Relaxed surfaces of FeTe2 (Pa-3)

Miller indices refer to the conventional cell with roughly a = 6.2 Å. A slab's termination, or an adsorbate's site, needn't be the most stable one. Unless it was free, the lattice is the bulk crystal's, which may come from another functional.

A (210) slab (16 Fe and 32 Te atoms), relaxed in r2SCAN:
48
Lattice="6.2771 0 0 0 14.0361 0 0 0 25.4888" pbc="T T F"
Te 3.633 12.109 8.095
Te 4.596 1.358 8.231
Te 5.822 5.146 8.161
Te 5.181 8.704 8.155
Te 1.348 0.505 8.364
Fe 2.997 9.802 8.722
Fe 0.221 2.923 8.805
Te 2.142 7.389 8.77
Te 2.577 3.822 8.914
Te 0.634 10.879 8.875
Fe 5.709 13.061 8.931
Fe 6.153 6.981 9.883
Fe 3.314 13.955 9.984
Te 3.876 6.614 10.949
Te 5.475 3.136 11.025
Te 3.895 10.126 10.98
Te 5.463 13.688 11.199
Fe 3.138 4.177 11.323
Fe 6.196 11.261 11.291
Te 2.328 1.738 11.632
Te 0.74 8.761 11.598
Te 0.793 5.316 11.711
Te 2.287 12.324 11.693
Fe 3.133 8.396 12.711
Fe 6.271 1.429 12.778
Te 3.931 4.509 13.778
Te 5.426 11.538 13.796
Te 3.878 1.064 13.891
Te 5.466 8.088 13.857
Fe 6.276 5.648 14.165
Fe 3.058 12.6 14.198
Te 2.324 10.173 14.29
Te 0.738 3.211 14.54
Te 2.336 6.689 14.464
Te 0.756 13.735 14.508
Fe 0.176 9.906 15.505
Fe 3.015 2.844 15.606
Te 5.716 6.003 16.575
Fe 2.571 10.8 16.558
Te 3.773 12.982 16.614
Te 5.281 2.436 16.719
Fe 3.359 6.902 16.684
Fe 6.135 0.023 16.767
Te 4.487 9.321 17.125
Te 2.042 1.121 17.334
Te 2.683 4.679 17.327
Te 1.457 8.467 17.258
Te 0.495 11.752 17.393

A (210) slab with O added as an adsorbate (16 Fe, 1 O and 32 Te atoms), relaxed in r2SCAN with the first 25 atoms held:
49
Lattice="6.2771 0 0 0 14.0361 0 0 0 25.4888" pbc="T T F"
Te 3.633 12.109 6.845
Te 5.822 5.146 6.911
Te 5.181 8.704 6.905
Te 4.596 1.358 6.981
Te 1.348 0.505 7.114
Te 2.142 7.389 7.52
Fe 2.997 9.802 7.472
Fe 0.221 2.923 7.555
Te 0.634 10.879 7.625
Te 2.577 3.822 7.664
Fe 5.709 13.061 7.681
Fe 6.153 6.981 8.633
Fe 3.314 13.955 8.734
Te 3.876 6.614 9.699
Te 3.895 10.126 9.73
Te 5.475 3.136 9.775
Te 5.463 13.688 9.949
Fe 6.196 11.261 10.041
Fe 3.138 4.177 10.073
Te 0.74 8.761 10.348
Te 2.328 1.738 10.382
Te 2.287 12.324 10.443
Te 0.793 5.316 10.461
Fe 6.271 1.429 11.528
Fe 3.133 8.396 11.461
Te 5.431 11.54 12.535
Te 3.885 1.07 12.617
Te 3.971 4.521 12.6
Te 5.471 8.069 12.68
Fe 0.052 5.613 12.924
Fe 3.064 12.622 12.915
Te 2.268 6.695 13.097
Te 2.337 10.185 13.069
Te 0.761 13.738 13.235
Te 0.76 3.176 13.258
Fe 3.04 2.807 14.318
Fe 0.162 9.966 14.307
Fe 2.58 10.849 15.33
Te 3.788 13.018 15.318
Te 5.268 2.406 15.449
Fe 6.136 0.055 15.486
Te 0.09 5.776 15.494
Fe 2.696 6.844 15.461
O 4.185 7.576 15.708
Te 4.598 9.682 15.983
Te 2.052 1.119 16.06
Te 2.493 4.464 16.167
Te 1.4 8.766 16.236
Te 0.522 11.862 16.224

A (210) slab with O added as an adsorbate (16 Fe, 1 O and 32 Te atoms), relaxed in r2SCAN with the first 25 atoms held:
49
Lattice="6.2771 0 0 0 14.0361 0 0 0 25.4888" pbc="T T F"
Te 3.633 12.109 6.845
Te 5.822 5.146 6.911
Te 5.181 8.704 6.905
Te 4.596 1.358 6.981
Te 1.348 0.505 7.114
Te 2.142 7.389 7.52
Fe 2.997 9.802 7.472
Fe 0.221 2.923 7.555
Te 0.634 10.879 7.625
Te 2.577 3.822 7.664
Fe 5.709 13.061 7.681
Fe 6.153 6.981 8.633
Fe 3.314 13.955 8.734
Te 3.876 6.614 9.699
Te 3.895 10.126 9.73
Te 5.475 3.136 9.775
Te 5.463 13.688 9.949
Fe 6.196 11.261 10.041
Fe 3.138 4.177 10.073
Te 0.74 8.761 10.348
Te 2.328 1.738 10.382
Te 2.287 12.324 10.443
Te 0.793 5.316 10.461
Fe 6.271 1.429 11.528
Fe 3.133 8.396 11.461
Te 3.937 4.51 12.514
Te 3.899 1.06 12.634
Te 5.457 8.081 12.608
Te 5.43 11.559 12.564
Fe 6.273 5.641 12.905
Fe 3.073 12.618 12.948
Te 2.308 10.177 13.027
Te 2.315 6.689 13.208
Te 0.77 3.203 13.274
Te 0.769 13.757 13.298
Fe 3.073 2.81 14.345
Fe 0.141 9.914 14.26
Te 5.674 5.951 15.34
Fe 2.499 10.751 15.304
Fe 3.292 6.943 15.419
Te 3.706 12.888 15.361
Te 5.328 2.594 15.461
Te 4.412 9.26 15.805
Fe 6.182 0.104 15.902
Te 1.385 8.455 16.047
Te 2.766 4.689 16.077
Te 2.203 1.164 16.152
Te 0.441 11.653 16.205
O 5.648 0.271 17.392

A (210) slab (16 Fe and 32 Te atoms), relaxed in r2SCAN with the first 25 atoms held:
48
Lattice="6.2771 0 0 0 14.0361 0 0 0 25.4888" pbc="T T F"
Te 3.633 12.109 6.845
Te 5.822 5.146 6.911
Te 5.181 8.704 6.905
Te 4.596 1.358 6.981
Te 1.348 0.505 7.114
Te 2.142 7.389 7.52
Fe 2.997 9.802 7.472
Fe 0.221 2.923 7.555
Te 0.634 10.879 7.625
Te 2.577 3.822 7.664
Fe 5.709 13.061 7.681
Fe 6.153 6.981 8.633
Fe 3.314 13.955 8.734
Te 3.876 6.614 9.699
Te 3.895 10.126 9.73
Te 5.475 3.136 9.775
Te 5.463 13.688 9.949
Fe 6.196 11.261 10.041
Fe 3.138 4.177 10.073
Te 0.74 8.761 10.348
Te 2.328 1.738 10.382
Te 2.287 12.324 10.443
Te 0.793 5.316 10.461
Fe 6.271 1.429 11.528
Fe 3.133 8.396 11.461
Te 5.388 11.533 12.539
Te 3.883 1.061 12.629
Te 3.987 4.523 12.594
Te 5.464 8.051 12.661
Fe 0.087 5.62 12.935
Fe 3.037 12.607 12.921
Te 2.32 6.726 13.142
Te 2.259 10.185 13.058
Te 0.748 13.726 13.245
Te 0.787 3.178 13.267
Fe 3.072 2.809 14.32
Fe 0.061 9.915 14.31
Fe 2.505 10.81 15.32
Te 5.3 2.408 15.447
Te 3.765 12.963 15.352
Fe 6.145 0.042 15.491
Te 0.164 5.791 15.492
Fe 2.751 6.988 15.496
Te 4.265 9.085 15.803
Te 2.071 1.108 16.059
Te 2.706 4.584 16.124
Te 0.425 11.793 16.179
Te 1.246 8.769 16.255
